Relaxed structures: Sn(100) on TiC(001) (rock salt structure)

The metal film is strained to fit the substrate, and the learned potential PET-MAD placed it. DFT then relaxed the substrate's upper half and the film's two nearest planes, with the rest of the film rigid.

The strained film alone (40 Sn atoms), relaxed in r2SCAN+rVV10:
40
Lattice="3.0553 6.1106 0 -12.2212 6.1106 0 0 0 28.8274" pbc="T T F"
Sn -6.065 6.142 14.545
Sn -6.213 9.145 14.516
Sn -3.152 9.205 14.505
Sn -0.121 2.996 14.607
Sn -9.084 6.074 14.57
Sn -9.234 9.084 14.575
Sn -9.089 12.15 14.566
Sn -3.128 3.1 14.711
Sn 0.068 6.033 14.711
Sn -2.953 6.132 14.7
Sn -1.646 2.222 17.344
Sn -6.295 3.161 17.407
Sn 0.493 4.426 17.42
Sn -3.562 4.564 17.425
Sn -8.1 5.614 17.409
Sn -1.449 6.763 17.442
Sn -5.389 7.034 17.408
Sn -9.882 8.074 17.382
Sn -7.18 9.502 17.405
Sn -8.996 11.944 17.465
Sn -1.149 1.438 20.445
Sn -6.801 3.882 20.445
Sn -2.982 3.883 20.445
Sn -0.079 5.105 20.445
Sn -8.634 6.327 20.445
Sn -4.815 6.327 20.445
Sn -1.912 7.549 20.445
Sn -10.467 8.771 20.445
Sn -6.648 8.771 20.445
Sn -8.481 11.215 20.445
Sn -1.607 2.049 23.379
Sn -6.343 3.272 23.379
Sn -3.44 4.494 23.379
Sn 0.379 4.494 23.379
Sn -8.176 5.716 23.379
Sn -5.273 6.938 23.379
Sn -1.454 6.938 23.379
Sn -10.009 8.16 23.379
Sn -7.106 9.382 23.379
Sn -8.94 11.826 23.379

The substrate's slab alone (40 C and 40 Ti atoms), relaxed in r2SCAN+rVV10:
80
Lattice="3.0553 6.1106 0 -12.2212 6.1106 0 0 0 28.8274" pbc="T T F"
C -1.527 1.527 5.5
C -7.638 4.582 5.5
C -4.583 4.582 5.5
C -1.527 4.582 5.5
C 1.528 4.582 5.5
C -10.693 7.637 5.5
C -7.638 7.637 5.5
C -4.583 7.637 5.5
C -1.527 7.637 5.5
C -7.638 10.693 5.5
Ti 0 0 5.599
Ti -6.11 3.055 5.599
Ti -3.055 3.055 5.599
Ti 0 3.055 5.599
Ti -9.165 6.11 5.599
Ti -6.11 6.11 5.599
Ti -3.055 6.11 5.599
Ti 0 6.11 5.599
Ti -9.165 9.166 5.599
Ti -6.11 9.166 5.599
C 0 0 7.687
Ti -1.528 1.528 7.687
C -6.111 3.055 7.687
C -3.055 3.055 7.687
C 0 3.055 7.687
Ti -7.638 4.583 7.687
Ti -4.583 4.583 7.687
Ti -1.528 4.583 7.687
Ti 1.528 4.583 7.687
C -9.166 6.111 7.687
C -6.111 6.111 7.687
C -3.055 6.111 7.687
C 0 6.111 7.687
Ti -10.694 7.638 7.687
Ti -7.638 7.638 7.687
Ti -4.583 7.638 7.687
Ti -1.528 7.638 7.687
C -9.166 9.166 7.687
C -6.111 9.166 7.687
Ti -7.638 10.694 7.687
Ti 0 0 9.822
C -1.528 1.528 9.841
Ti -6.111 3.055 9.822
Ti -3.055 3.055 9.822
Ti 0 3.055 9.822
C -7.638 4.583 9.841
C -4.583 4.583 9.841
C -1.528 4.583 9.841
C 1.528 4.583 9.841
Ti -9.166 6.111 9.822
Ti -6.111 6.111 9.822
Ti -3.055 6.111 9.822
Ti 0 6.111 9.822
C -10.694 7.638 9.841
C -7.638 7.638 9.841
C -4.583 7.638 9.841
C -1.528 7.638 9.841
Ti -9.166 9.166 9.822
Ti -6.111 9.166 9.822
C -7.638 10.693 9.841
Ti -1.528 1.527 11.923
Ti -7.638 4.583 11.923
Ti -4.583 4.583 11.923
Ti -1.527 4.583 11.923
Ti 1.528 4.583 11.923
Ti -10.693 7.638 11.923
Ti -7.638 7.638 11.923
Ti -4.583 7.638 11.923
Ti -1.528 7.638 11.923
Ti -7.638 10.693 11.923
C 0 0.001 12.029
C -6.111 3.056 12.029
C -3.056 3.056 12.029
C 0 3.056 12.029
C -9.166 6.112 12.029
C -6.111 6.112 12.029
C -3.056 6.112 12.029
C 0 6.112 12.029
C -9.166 9.167 12.029
C -6.111 9.167 12.029

The strained film alone (40 Sn atoms), relaxed in r2SCAN+rVV10:
40
Lattice="3.0553 6.1106 0 -12.2212 6.1106 0 0 0 28.8274" pbc="T T F"
Sn -0.913 1.374 14.395
Sn 1.505 3.245 14.398
Sn -2.747 3.818 14.395
Sn -7.05 4.467 14.398
Sn -0.328 5.689 14.398
Sn -4.58 6.263 14.395
Sn -8.883 6.911 14.398
Sn -2.161 8.133 14.398
Sn -6.413 8.707 14.395
Sn -8.246 11.151 14.395
Sn -1.732 2.475 17.153
Sn -6.21 3.35 17.154
Sn 0.512 4.573 17.154
Sn -3.565 4.919 17.153
Sn -8.043 5.795 17.154
Sn -12.12 6.141 17.153
Sn -1.321 7.017 17.154
Sn -5.398 7.364 17.153
Sn -9.876 8.239 17.154
Sn -7.232 9.808 17.153
Sn -1.149 1.699 20.136
Sn -6.802 4.143 20.136
Sn -2.982 4.143 20.136
Sn -0.08 5.365 20.136
Sn -8.635 6.587 20.136
Sn -4.816 6.588 20.136
Sn -1.913 7.81 20.136
Sn -10.468 9.032 20.136
Sn -6.649 9.032 20.136
Sn -8.482 11.476 20.136
Sn -1.607 2.31 23.07
Sn -6.343 3.532 23.07
Sn -3.441 4.754 23.07
Sn 0.379 4.754 23.07
Sn -8.176 5.977 23.07
Sn -5.274 7.199 23.07
Sn -1.455 7.199 23.07
Sn -10.01 8.421 23.07
Sn -7.107 9.643 23.07
Sn -8.94 12.087 23.07
